Relaxed structures from a DFT study of the reaction O-H* + O-Hf(MeCp)2(OMe)* → (O)2Hf(MeCp)2* + MeOH (later ligand exchange; following O-H* + Hf(MeCp)2Me(OMe) → O-Hf(MeCp)2(OMe)* + CH4; the grafted Hf is bonded to one O of the surface) on amorphous SiO2 with 4.1 OH per nm²

They can include metastable forms and reference structures, such as a clean host or a free molecule. Learned potentials proposed many of the starting structures, and made any amorphous part.

A slab (C13H28HfO61Si29), relaxed in r2SCAN+rVV10 with the first 34 atoms held:
132
Lattice="12.0481 0 0 -0.1842 12.0409 0 0 0 27.5" pbc="T T F"
H 6.495 8.504 6
H 1.397 2.37 6.221
H 5.891 4.253 6.189
H 11.44 11.547 6.235
O 0.269 11.591 6.618
O 0.771 2.226 6.933
O 8.161 3.645 7.092
H 10.633 4.226 7.212
Si 6.606 3.958 7.436
Si 6.571 8.685 7.449
Si 0.771 0.764 7.654
O 7.192 10.182 7.743
H 2.94 4.14 7.884
Si 9.444 3.98 8.027
O 5.941 2.668 8.148
O 7.549 7.546 8.092
O 5.076 8.57 8.086
O 2.237 0.405 8.21
O 6.488 5.182 8.481
O 9.145 0.083 8.704
O 11.695 0.874 8.784
O 9.067 5.368 8.81
O 3.884 10.753 8.875
O 9.703 2.679 8.951
Si 7.654 6.183 8.968
Si 7.948 10.878 9
Si 3.326 0.06 9.347
Si 10.2 1.178 9.301
Si 4.285 9.267 9.312
O 8.806 9.659 9.647
O 2.968 8.441 9.835
O 6.863 11.426 10.101
O 5.329 9.28 10.562
O 2.308 11.819 10.685
Si 3.025 4.3 9.329
O 3.031 5.896 9.454
O 4.468 1.164 9.659
Si 5.363 2.511 9.661
O 4.394 3.749 9.99
O 1.821 3.597 10.155
O 7.32 6.422 10.535
Si 2.849 7.019 10.571
O 6.541 2.597 10.781
O 10.354 1.102 10.903
Si 9.192 9.473 11.22
O 1.404 6.773 11.264
O 11.742 3.291 11.53
O 10.661 10.028 11.532
O 4.131 7.032 11.581
O 9.044 3.19 11.731
Si 1.311 3.325 11.672
O 9.002 7.959 11.715
Si 7.105 11.492 11.701
Si 10.46 2.389 11.894
Si 4.964 8.399 11.912
Si 7.623 2.434 11.974
Si 7.661 7.074 11.969
Si 2.003 0.288 12.14
O 7.969 0.856 12.064
O 8.159 10.349 12.106
O 1.954 1.921 12.215
O 0.325 11.803 12.394
O 6.407 7.985 12.498
O 1.708 4.584 12.643
Si 1.179 6.13 12.748
O 5.848 11.316 12.702
Si 11.385 10.623 12.85
O 3.984 9.261 12.861
O 7.945 6.025 13.157
O 2.767 11.632 13.264
O 10.707 1.886 13.398
O 11.727 6.139 13.362
O 0.163 9.366 13.438
O 7.114 2.8 13.462
O 1.954 7.23 13.677
O 10.308 11.307 13.888
H 4.567 2.622 14.037
Si 3.366 10.282 13.954
Si 5.956 11.273 14.348
H 5.398 5.159 14.379
Si 1.143 8.473 14.377
H 8.002 10.359 14.419
Si 10.293 0.781 14.496
Si 8.292 6.37 14.727
O 9.726 7.143 14.746
Si 7.339 1.94 14.845
C 4.191 3.318 14.77
O 7.139 10.271 14.843
O 6.258 0.734 14.887
O 8.776 1.162 14.927
C 4.625 4.662 14.949
Si 11.224 6.556 14.88
O 2.274 9.514 14.879
O 4.571 10.704 14.937
H 7.068 8.228 15.143
O 7.153 7.298 15.398
O 0.172 7.733 15.444
O 8.532 5.023 15.578
C 3.175 3.061 15.705
O 11.289 0.846 15.77
H 2.643 2.129 15.823
H 7.861 4.328 15.783
O 11.269 5.287 15.88
H 10.378 4.919 16.008
C 3.862 5.245 15.984
H 3.193 7.266 16.015
O 7.037 2.929 16.054
H 11.358 1.685 16.23
H 4.931 7.074 16.25
C 2.992 4.239 16.48
C 3.958 6.645 16.484
H 4.157 0.454 17.147
Hf 5.29 3.424 17.058
H 2.268 4.38 17.27
H 3.804 6.696 17.563
H 6.763 0.671 17.704
O 6.089 4.983 17.819
C 4.595 1.137 17.859
C 5.971 1.243 18.164
H 6.396 6.977 18.19
H 7.737 5.899 18.606
C 6.646 5.993 18.596
C 3.909 2.086 18.656
H 2.843 2.253 18.666
H 8.237 2.728 18.957
C 6.153 2.254 19.134
C 4.868 2.775 19.435
H 6.283 5.936 19.63
C 7.455 2.691 19.719
H 4.666 3.58 20.127
H 7.374 3.68 20.167
H 7.785 1.997 20.498

A slab (C13H28HfO61Si29), relaxed in r2SCAN+rVV10 with the first 34 atoms held:
132
Lattice="12.0481 0 0 -0.1842 12.0409 0 0 0 27.5" pbc="T T F"
H 6.495 8.504 6
H 1.397 2.37 6.221
H 5.891 4.253 6.189
H 11.44 11.547 6.235
O 0.269 11.591 6.618
O 0.771 2.226 6.933
O 8.161 3.645 7.092
H 10.633 4.226 7.212
Si 6.606 3.958 7.436
Si 6.571 8.685 7.449
Si 0.771 0.764 7.654
O 7.192 10.182 7.743
H 2.94 4.14 7.884
Si 9.444 3.98 8.027
O 5.941 2.668 8.148
O 7.549 7.546 8.092
O 5.076 8.57 8.086
O 2.237 0.405 8.21
O 6.488 5.182 8.481
O 9.145 0.083 8.704
O 11.695 0.874 8.784
O 9.067 5.368 8.81
O 3.884 10.753 8.875
O 9.703 2.679 8.951
Si 7.654 6.183 8.968
Si 7.948 10.878 9
Si 3.326 0.06 9.347
Si 10.2 1.178 9.301
Si 4.285 9.267 9.312
O 8.806 9.659 9.647
O 2.968 8.441 9.835
O 6.863 11.426 10.101
O 5.329 9.28 10.562
O 2.308 11.819 10.685
Si 3.027 4.3 9.329
O 3.036 5.896 9.453
O 4.469 1.163 9.659
Si 5.363 2.51 9.661
O 4.395 3.747 9.991
O 1.82 3.597 10.152
O 7.32 6.422 10.535
Si 2.848 7.018 10.569
O 6.543 2.592 10.779
O 10.356 1.103 10.903
Si 9.191 9.473 11.22
O 1.399 6.77 11.255
O 11.742 3.293 11.53
O 10.658 10.031 11.536
O 4.127 7.033 11.583
O 9.044 3.19 11.73
Si 1.311 3.328 11.669
O 9.002 7.959 11.716
Si 7.105 11.492 11.701
Si 10.461 2.39 11.895
Si 4.963 8.4 11.912
Si 7.625 2.432 11.972
Si 7.661 7.073 11.97
Si 2.002 0.289 12.139
O 7.974 0.854 12.064
O 8.154 10.345 12.107
O 1.95 1.922 12.213
O 0.326 11.8 12.4
O 6.405 7.982 12.5
O 1.711 4.587 12.637
Si 1.179 6.131 12.742
O 5.847 11.32 12.702
O 3.986 9.264 12.863
Si 11.378 10.627 12.856
O 7.949 6.025 13.156
O 2.771 11.638 13.263
O 10.705 1.889 13.399
O 11.73 6.132 13.364
O 7.113 2.798 13.457
O 0.145 9.368 13.455
O 1.949 7.242 13.661
H 4.587 2.581 13.931
O 10.298 11.317 13.887
Si 3.365 10.287 13.953
H 5.521 5.094 14.142
Si 5.957 11.271 14.348
Si 1.141 8.475 14.38
H 7.993 10.336 14.394
Si 10.284 0.79 14.501
C 4.214 3.343 14.598
C 4.703 4.674 14.71
Si 8.299 6.363 14.728
Si 7.328 1.948 14.848
O 9.735 7.132 14.751
O 7.138 10.265 14.837
O 6.261 0.73 14.892
O 8.774 1.188 14.942
Si 11.233 6.547 14.884
O 2.268 9.523 14.874
O 4.57 10.706 14.937
H 4.149 7.425 15.171
H 7.058 8.209 15.161
O 7.165 7.281 15.412
O 0.183 7.722 15.449
C 3.138 3.198 15.489
H 2.547 2.305 15.629
O 8.54 5.009 15.57
C 3.909 5.367 15.652
O 11.279 0.842 15.777
H 7.856 4.328 15.78
O 11.281 5.279 15.885
O 6.991 2.944 16.044
H 10.392 4.903 16.007
C 4.042 6.795 16.054
C 2.971 4.435 16.17
H 11.285 1.651 16.293
H 3.161 7.127 16.607
H 4.927 6.948 16.672
Hf 5.196 3.512 16.918
H 2.207 4.663 16.901
H 4.139 0.54 16.984
C 4.461 1.26 17.722
O 5.965 5.102 17.674
H 6.642 0.866 17.872
H 7.609 6.229 18.104
C 5.778 1.42 18.204
H 2.584 2.346 18.252
C 3.647 2.214 18.387
C 6.707 5.844 18.589
H 6.126 6.7 18.95
C 5.783 2.477 19.138
C 4.456 2.973 19.264
H 7.007 5.238 19.454
H 6.648 2.863 19.657
H 3.099 4.552 19.785
C 3.99 4.059 20.177
H 4.758 4.817 20.325
H 3.734 3.65 21.158

A slab (C13H28HfO61Si29), relaxed in r2SCAN+rVV10 with the first 34 atoms held:
132
Lattice="12.0481 0 0 -0.1842 12.0409 0 0 0 27.5" pbc="T T F"
H 6.495 8.504 6
H 1.397 2.37 6.221
H 5.891 4.253 6.189
H 11.44 11.547 6.235
O 0.269 11.591 6.618
O 0.771 2.226 6.933
O 8.161 3.645 7.092
H 10.633 4.226 7.212
Si 6.606 3.958 7.436
Si 6.571 8.685 7.449
Si 0.771 0.764 7.654
O 7.192 10.182 7.743
H 2.94 4.14 7.884
Si 9.444 3.98 8.027
O 5.941 2.668 8.148
O 7.549 7.546 8.092
O 5.076 8.57 8.086
O 2.237 0.405 8.21
O 6.488 5.182 8.481
O 9.145 0.083 8.704
O 11.695 0.874 8.784
O 9.067 5.368 8.81
O 3.884 10.753 8.875
O 9.703 2.679 8.951
Si 7.654 6.183 8.968
Si 7.948 10.878 9
Si 3.326 0.06 9.347
Si 10.2 1.178 9.301
Si 4.285 9.267 9.312
O 8.806 9.659 9.647
O 2.968 8.441 9.835
O 6.863 11.426 10.101
O 5.329 9.28 10.562
O 2.308 11.819 10.685
Si 3.019 4.292 9.328
O 3.024 5.889 9.45
O 4.471 1.163 9.659
Si 5.367 2.513 9.668
O 4.387 3.745 9.989
O 1.81 3.589 10.151
O 7.318 6.418 10.536
Si 2.854 7.016 10.562
O 6.529 2.618 10.806
O 10.345 1.094 10.901
O 1.402 6.779 11.248
Si 9.194 9.473 11.217
O 11.727 3.274 11.538
O 10.677 9.997 11.508
O 4.132 7.026 11.573
Si 1.294 3.307 11.663
O 8.998 7.959 11.713
Si 7.104 11.491 11.706
O 9.037 3.183 11.767
Si 10.447 2.366 11.91
Si 4.961 8.397 11.909
O 7.96 0.861 12.046
Si 7.607 2.435 12.008
Si 7.656 7.079 11.966
Si 2.005 0.278 12.141
O 8.172 10.358 12.104
O 1.943 1.913 12.222
O 0.329 11.782 12.37
O 6.404 7.988 12.496
O 1.688 4.573 12.635
Si 1.163 6.121 12.714
O 5.86 11.321 12.727
O 3.969 9.254 12.849
Si 11.416 10.581 12.821
O 7.947 6.043 13.166
O 11.703 6.152 13.309
O 2.754 11.614 13.271
O 10.713 1.837 13.4
O 0.217 9.321 13.379
O 7.122 2.769 13.516
O 1.958 7.173 13.684
O 10.358 11.236 13.883
Si 3.366 10.269 13.956
Si 1.164 8.443 14.359
Si 5.949 11.278 14.378
Si 10.311 0.708 14.488
H 8.012 10.411 14.518
Si 8.281 6.428 14.722
O 9.734 7.168 14.742
O 8.755 0.985 14.835
Si 11.221 6.543 14.837
O 6.23 0.73 14.949
Si 7.374 1.867 14.87
O 2.285 9.478 14.883
O 7.125 10.26 14.866
O 4.567 10.679 14.939
H 7.031 8.264 15.153
H 1.313 2.626 15.328
H 2.098 5.205 15.274
O 7.153 7.339 15.411
O 0.169 7.722 15.423
O 8.435 5.066 15.609
O 11.256 0.819 15.78
H 9.371 4.859 15.79
O 11.228 5.25 15.78
H 7.568 3.704 16.062
C 2.06 4.568 16.142
O 7.267 2.78 16.178
C 1.653 3.21 16.173
H 11.194 1.624 16.343
H 0.949 0.764 17.317
C 2.407 4.954 17.448
H 9.26 1.615 17.527
C 1.789 2.734 17.501
O 10.902 2.853 17.54
Hf -0.056 4.508 17.511
H 9.926 6.944 17.615
H 2.753 5.931 17.75
H 2.555 0.829 18.036
C 1.588 1.337 17.985
C 9.916 2.122 18.237
H 0.436 7.537 18.16
C 2.218 3.825 18.293
C 10.557 6.438 18.331
C 11.908 6.745 18.612
H 10.389 1.368 18.876
H 9.293 2.773 18.854
H 1.155 1.317 18.987
H 9.221 4.847 19.097
C 10.19 5.323 19.106
H 2.427 3.777 19.351
C 0.308 5.831 19.599
C 11.306 4.933 19.901
H 1.289 5.818 20.046
H 10.602 3.082 20.745
C 11.346 3.854 20.935
H 0.279 3.376 20.979
H 11.143 4.269 21.926

A slab (C13H28HfO61Si29), relaxed in r2SCAN+rVV10 with the first 34 atoms held:
132
Lattice="12.0481 0 0 -0.1842 12.0409 0 0 0 27.5" pbc="T T F"
H 6.495 8.504 6
H 1.397 2.37 6.221
H 5.891 4.253 6.189
H 11.44 11.547 6.236
O 0.269 11.59 6.618
O 0.771 2.226 6.933
O 8.161 3.645 7.092
H 10.634 4.226 7.212
Si 6.606 3.958 7.436
Si 6.571 8.685 7.449
Si 0.771 0.764 7.654
O 7.192 10.182 7.744
H 2.94 4.14 7.884
Si 9.444 3.98 8.027
O 5.941 2.668 8.148
O 7.549 7.546 8.092
O 5.076 8.57 8.086
O 2.237 0.405 8.21
O 6.488 5.182 8.481
O 9.145 0.083 8.704
O 11.695 0.874 8.784
O 9.067 5.368 8.81
O 3.884 10.753 8.875
O 9.703 2.679 8.951
Si 7.654 6.183 8.968
Si 7.948 10.878 9
Si 3.326 0.06 9.346
Si 10.2 1.178 9.301
Si 4.285 9.267 9.312
O 8.806 9.659 9.647
O 2.968 8.441 9.835
O 6.863 11.426 10.101
O 5.329 9.28 10.562
O 2.308 11.819 10.685
Si 3.004 4.287 9.328
O 2.985 5.882 9.469
O 4.471 1.164 9.66
Si 5.362 2.517 9.668
O 4.375 3.746 9.988
O 1.791 3.561 10.128
O 7.312 6.428 10.53
Si 2.844 7.021 10.572
O 6.527 2.631 10.804
O 10.349 1.097 10.903
Si 9.197 9.479 11.218
O 1.399 6.812 11.284
O 10.677 10.005 11.522
O 11.729 3.272 11.571
O 4.134 7.023 11.57
Si 1.299 3.301 11.652
O 8.998 7.965 11.712
Si 7.102 11.489 11.706
O 9.037 3.179 11.786
Si 10.447 2.357 11.927
Si 4.958 8.396 11.908
O 7.951 0.863 12.036
Si 7.6 2.437 12.009
Si 7.654 7.087 11.958
Si 2.01 0.274 12.143
O 8.177 10.364 12.106
O 1.952 1.909 12.209
O 0.338 11.774 12.388
O 6.402 7.989 12.5
O 1.731 4.577 12.592
Si 1.189 6.113 12.738
O 5.861 11.308 12.729
O 3.958 9.248 12.844
Si 11.423 10.573 12.839
O 7.951 6.035 13.139
O 2.767 11.617 13.272
O 10.707 1.818 13.416
O 11.739 6.098 13.359
O 0.215 9.3 13.382
O 7.099 2.758 13.514
O 1.973 7.161 13.72
O 10.383 11.227 13.92
Si 3.364 10.264 13.955
Si 1.167 8.436 14.374
Si 5.947 11.26 14.381
Si 10.289 0.698 14.509
H 8.011 10.401 14.529
H 2.5 3.011 14.718
H 0.748 3.184 14.703
Si 8.309 6.378 14.694
O 9.753 7.13 14.737
O 8.72 0.952 14.804
O 6.202 0.717 14.947
Si 7.351 1.846 14.862
Si 11.245 6.523 14.874
O 2.279 9.484 14.885
O 7.124 10.247 14.874
O 4.568 10.653 14.94
H 7.037 8.183 15.18
C 1.593 2.816 15.291
H 1.474 1.739 15.4
O 7.184 7.26 15.431
O 0.173 7.723 15.445
O 8.473 4.98 15.515
O 11.168 0.844 15.849
H 9.399 4.79 15.753
O 11.255 5.256 15.853
H 7.579 3.67 16.044
H 2.25 5.57 16.11
O 7.257 2.755 16.175
H 11.049 1.666 16.369
C 1.673 3.478 16.624
C 2.029 4.833 16.87
H 9.675 7.112 17.438
O 10.615 2.965 17.601
Hf 11.706 4.614 17.726
H 9.089 1.614 17.861
C 1.478 2.868 17.882
H 1.182 1.839 18.032
H 7.604 5.609 18.099
C 10.144 6.567 18.245
H 8.186 3.958 18.253
C 2.063 5.046 18.261
C 9.939 2.026 18.41
H 0.055 7.611 18.464
H 10.613 1.206 18.682
C 8.189 4.939 18.729
H 2.313 5.974 18.753
C 11.428 6.832 18.788
C 1.698 3.83 18.896
C 9.565 5.483 18.933
H 9.567 2.488 19.329
H 7.678 4.837 19.688
C 11.638 5.916 19.843
C 10.515 5.061 19.907
H 1.636 3.657 19.96
H 0.458 5.867 20.48
H 10.377 4.256 20.616

A slab (C12H24HfO60Si29), relaxed in r2SCAN+rVV10 with the first 34 atoms held:
126
Lattice="12.0481 0 0 -0.1842 12.0409 0 0 0 27.5" pbc="T T F"
H 6.495 8.504 6
H 1.397 2.37 6.221
H 5.891 4.253 6.189
H 11.44 11.547 6.236
O 0.269 11.59 6.618
O 0.771 2.226 6.933
O 8.161 3.645 7.092
H 10.634 4.226 7.212
Si 6.606 3.958 7.436
Si 6.571 8.685 7.449
Si 0.771 0.764 7.654
O 7.192 10.182 7.744
H 2.94 4.14 7.884
Si 9.444 3.98 8.027
O 5.941 2.668 8.148
O 7.549 7.546 8.092
O 5.076 8.57 8.086
O 2.237 0.405 8.21
O 6.488 5.182 8.481
O 9.145 0.083 8.704
O 11.695 0.874 8.784
O 9.067 5.368 8.81
O 3.884 10.753 8.875
O 9.703 2.679 8.951
Si 7.654 6.183 8.968
Si 7.948 10.878 9
Si 3.326 0.06 9.346
Si 10.2 1.178 9.301
Si 4.285 9.267 9.312
O 8.806 9.659 9.647
O 2.968 8.441 9.835
O 6.863 11.426 10.101
O 5.329 9.28 10.562
O 2.308 11.819 10.685
Si 3.025 4.292 9.314
O 3.025 5.889 9.43
O 4.464 1.166 9.656
Si 5.356 2.514 9.661
O 4.387 3.752 9.988
O 1.813 3.555 10.097
O 7.329 6.415 10.538
Si 2.84 7.009 10.544
O 6.514 2.608 10.792
O 10.336 1.108 10.901
O 1.369 6.753 11.19
Si 9.164 9.504 11.249
O 11.717 3.309 11.452
Si 1.283 3.297 11.603
O 4.113 7.015 11.563
O 9.001 3.215 11.7
O 8.993 7.977 11.714
O 10.589 10.085 11.702
Si 7.066 11.507 11.708
Si 10.424 2.426 11.849
Si 4.951 8.382 11.901
Si 7.592 2.448 11.989
Si 7.661 7.082 11.967
Si 1.991 0.253 12.142
O 7.938 0.871 12.062
O 8.097 10.35 12.117
O 1.901 1.894 12.184
O 0.333 11.745 12.428
O 6.39 7.965 12.491
O 1.72 4.557 12.562
Si 1.149 6.094 12.662
O 5.805 11.347 12.71
O 3.964 9.235 12.848
Si 11.355 10.658 13.014
O 7.978 6.061 13.173
O 11.715 6.019 13.307
O 2.745 11.59 13.272
O 10.677 1.969 13.351
O 7.095 2.817 13.483
O 1.906 7.207 13.589
O 0.038 9.344 13.635
Si 3.338 10.229 13.957
O 10.457 11.474 14.13
H 1.765 2.446 14.398
Si 1.1 8.38 14.412
Si 5.906 11.303 14.359
Si 10.328 1.005 14.594
Si 8.302 6.441 14.733
H 8.014 10.61 14.659
O 9.82 7.005 14.822
O 6.189 0.76 14.909
O 8.73 1.13 14.878
Si 7.3 1.931 14.853
Si 11.274 6.302 14.875
O 2.258 9.422 14.873
O 7.113 10.332 14.865
O 4.542 10.666 14.933
H 7.132 8.37 15.086
H 1.985 5.006 15.184
C 1.885 2.794 15.41
O 7.238 7.451 15.375
O 0.244 7.47 15.467
O 8.293 5.08 15.637
O 11.228 4.921 15.707
H 1.337 0.068 15.784
O 11.173 1.596 15.815
C 1.997 4.138 15.822
H 9.2 4.8 15.849
H 7.319 3.786 16.011
O 7.051 2.852 16.137
H 2.992 0.095 16.404
C 1.978 0.47 16.569
C 1.975 1.961 16.558
Hf 11.871 3.258 16.757
C 2.106 4.161 17.226
H 1.63 0.073 17.524
H 8.952 0.812 17.494
H 8.731 3.477 17.577
C 2.109 2.813 17.675
H 2.209 5.043 17.84
H 10.449 0.075 18.081
C 9.686 3.4 18.071
C 9.684 0.821 18.3
H 10.335 5.517 18.343
C 10.273 2.178 18.475
C 10.515 4.465 18.507
H 2.219 2.49 18.698
C 11.498 2.488 19.102
C 11.64 3.908 19.139
H 9.172 0.518 19.217
H 0.131 1.767 19.529
H 0.41 4.453 19.582

A slab (C12H24HfO60Si29), relaxed in r2SCAN+rVV10 with the first 34 atoms held:
126
Lattice="12.0481 0 0 -0.1842 12.0409 0 0 0 27.5" pbc="T T F"
H 6.495 8.504 6
H 1.397 2.37 6.221
H 5.891 4.253 6.189
H 11.44 11.547 6.236
O 0.269 11.59 6.618
O 0.771 2.226 6.933
O 8.161 3.645 7.092
H 10.634 4.226 7.212
Si 6.606 3.958 7.436
Si 6.571 8.685 7.449
Si 0.771 0.764 7.654
O 7.192 10.182 7.744
H 2.94 4.14 7.884
Si 9.444 3.98 8.027
O 5.941 2.668 8.148
O 7.549 7.546 8.092
O 5.076 8.57 8.086
O 2.237 0.405 8.21
O 6.488 5.182 8.481
O 9.145 0.083 8.704
O 11.695 0.874 8.784
O 9.067 5.368 8.81
O 3.884 10.753 8.875
O 9.703 2.679 8.951
Si 7.654 6.183 8.968
Si 7.948 10.878 9
Si 3.326 0.06 9.346
Si 10.2 1.178 9.301
Si 4.285 9.267 9.312
O 8.806 9.659 9.647
O 2.968 8.441 9.835
O 6.863 11.426 10.101
O 5.329 9.28 10.562
O 2.308 11.819 10.685
Si 3.039 4.29 9.314
O 3.06 5.887 9.418
O 4.466 1.163 9.658
Si 5.36 2.51 9.658
O 4.4 3.751 9.992
O 1.837 3.545 10.103
O 7.333 6.406 10.539
Si 2.851 7.004 10.532
O 6.527 2.599 10.782
O 10.34 1.104 10.901
O 1.375 6.728 11.151
Si 9.141 9.505 11.252
O 11.746 3.292 11.447
Si 1.311 3.284 11.612
O 4.111 7.019 11.567
O 9.027 3.222 11.656
O 9.005 7.973 11.687
O 10.559 10.107 11.689
Si 7.054 11.519 11.71
Si 10.444 2.428 11.839
Si 4.97 8.371 11.907
Si 7.624 2.46 11.956
Si 7.693 7.061 11.971
Si 1.967 0.24 12.134
O 7.945 0.878 12.077
O 8.054 10.336 12.121
O 1.922 1.882 12.2
O 0.292 11.772 12.406
O 6.401 7.925 12.498
O 1.747 4.55 12.559
Si 1.136 6.074 12.618
O 5.776 11.42 12.707
O 4.02 9.224 12.896
Si 11.326 10.673 12.998
O 8.061 6.032 13.151
O 11.678 5.99 13.205
O 2.685 11.532 13.259
O 10.659 1.995 13.354
O 7.157 2.876 13.455
O 1.858 7.194 13.562
O 0.019 9.371 13.622
Si 3.308 10.201 13.97
O 10.413 11.484 14.102
Si 1.032 8.348 14.389
Si 5.838 11.402 14.357
Si 10.348 1.011 14.59
H 1.997 1.581 14.614
Si 8.351 6.486 14.71
H 7.955 10.688 14.657
Si 7.336 1.981 14.804
Si 11.429 6.013 14.843
O 8.345 8.093 14.85
O 6.155 0.88 14.893
O 8.749 1.193 14.915
H 7.539 8.624 14.864
O 2.23 9.362 14.866
O 7.049 10.474 14.908
O 4.477 10.763 14.939
H 2.633 4.135 15.034
O 9.851 6.037 15.114
O 0.11 7.422 15.378
O -0.008 4.687 15.498
C 2.156 2.039 15.575
H 7.17 4.854 15.719
O 7.269 5.818 15.699
O 11.255 1.519 15.796
C 2.507 3.383 15.797
O 7.15 3.021 16.05
H 0.797 11.624 16.321
H 6.45 2.815 16.674
Hf 0.156 3.084 16.696
C 2.028 1.382 16.831
H 2.44 11.372 16.911
C 1.539 11.977 17.039
H 9.157 3.947 17.131
C 2.556 3.595 17.192
H 8.937 1.199 17.376
H 2.78 4.529 17.686
C 2.281 2.351 17.825
C 10.006 3.751 17.768
H 10.994 5.742 17.894
H 1.154 11.79 18.043
C 10.971 4.701 18.181
H 10.184 0.361 18.3
C 9.539 1.241 18.281
C 10.331 2.501 18.354
H 2.27 2.172 18.889
C 11.927 4.041 18.972
H 8.864 1.177 19.139
C 11.536 2.673 19.067
H 0.746 4.489 19.433
H -0.007 1.901 19.629

A slab (C12H24HfO60Si29), relaxed in r2SCAN+rVV10 with the first 34 atoms held:
126
Lattice="12.0481 0 0 -0.1842 12.0409 0 0 0 27.5" pbc="T T F"
H 6.495 8.504 6
H 1.397 2.37 6.221
H 5.891 4.253 6.189
H 11.44 11.547 6.236
O 0.269 11.59 6.618
O 0.771 2.226 6.933
O 8.161 3.645 7.092
H 10.634 4.226 7.212
Si 6.606 3.958 7.436
Si 6.571 8.685 7.449
Si 0.771 0.764 7.654
O 7.192 10.182 7.744
H 2.94 4.14 7.884
Si 9.444 3.98 8.027
O 5.941 2.668 8.148
O 7.549 7.546 8.092
O 5.076 8.57 8.086
O 2.237 0.405 8.21
O 6.488 5.182 8.481
O 9.145 0.083 8.704
O 11.695 0.874 8.784
O 9.067 5.368 8.81
O 3.884 10.753 8.875
O 9.703 2.679 8.951
Si 7.654 6.183 8.968
Si 7.948 10.878 9
Si 3.326 0.06 9.346
Si 10.2 1.178 9.301
Si 4.285 9.267 9.312
O 8.806 9.659 9.647
O 2.968 8.441 9.835
O 6.863 11.426 10.101
O 5.329 9.28 10.562
O 2.308 11.819 10.685
Si 3.014 4.311 9.337
O 3.013 5.905 9.483
O 4.471 1.164 9.661
Si 5.363 2.515 9.662
O 4.382 3.746 9.989
O 1.802 3.641 10.182
O 7.342 6.396 10.55
Si 2.843 7.033 10.599
O 6.554 2.619 10.77
O 10.368 1.097 10.901
Si 9.199 9.454 11.208
O 1.411 6.805 11.331
O 10.695 9.988 11.419
O 11.743 3.278 11.589
O 4.126 7.048 11.604
Si 1.308 3.351 11.7
O 9.005 7.945 11.722
Si 7.127 11.495 11.697
O 9.073 3.178 11.776
Si 10.476 2.348 11.934
Si 4.975 8.409 11.918
O 8.003 0.862 12.01
Si 7.635 2.433 11.962
Si 7.671 7.049 11.993
Si 2.02 0.327 12.128
O 8.18 10.347 12.1
O 1.992 1.959 12.219
O 0.32 11.873 12.321
O 6.42 7.984 12.489
O 1.667 4.607 12.699
Si 11.461 10.604 12.698
O 5.886 11.372 12.728
Si 1.166 6.163 12.813
O 4.009 9.297 12.859
O 7.937 6.027 13.224
O 0.388 9.403 13.164
O 2.779 11.673 13.251
O 10.739 1.795 13.426
O 11.71 6.215 13.436
O 7.111 2.767 13.452
O 10.343 11.176 13.749
O 1.962 7.222 13.773
Si 3.401 10.339 13.941
Si 1.2 8.577 14.302
H 7.994 10.355 14.349
Si 10.294 0.606 14.436
Si 5.976 11.327 14.376
O 9.65 7.35 14.649
O 8.756 0.989 14.793
Si 7.387 1.9 14.814
Si 8.244 6.509 14.776
O 7.163 10.309 14.84
Si 11.166 6.833 14.87
O 2.312 9.584 14.873
O 4.594 10.741 14.936
O 6.244 0.775 14.967
H 6.967 8.377 14.999
O 7.063 7.468 15.319
O 0.065 8.087 15.334
H 0.274 3.408 15.355
O 11.216 0.508 15.757
H 7.605 3.827 15.918
O 8.453 5.332 15.875
H 9.781 2.731 16.027
O 7.293 2.905 16.054
O 11.229 5.78 16.066
C 0.59 3.362 16.397
H 11.06 1.139 16.468
H 1.162 2.44 16.531
H 1.254 4.204 16.591
H 8.721 8.352 16.921
C 10.141 2.986 17.007
C 11.466 3.377 17.317
Hf 9.85 5.375 17.419
H 6.422 6.776 17.496
C 9.07 7.773 17.761
H 11.252 8.187 17.769
H 8.288 2.853 18.242
C 9.336 3.1 18.178
C 10.401 7.699 18.222
C 6.766 6.815 18.528
C 8.248 6.977 18.605
C 11.46 3.792 18.67
H 6.277 7.669 19.005
H 6.44 5.915 19.052
C 10.166 3.585 19.205
H 0.27 4.169 19.209
C 10.428 6.832 19.337
C 9.094 6.401 19.577
H 11.297 6.572 19.922
H 9.871 3.773 20.224
H 8.763 5.761 20.38
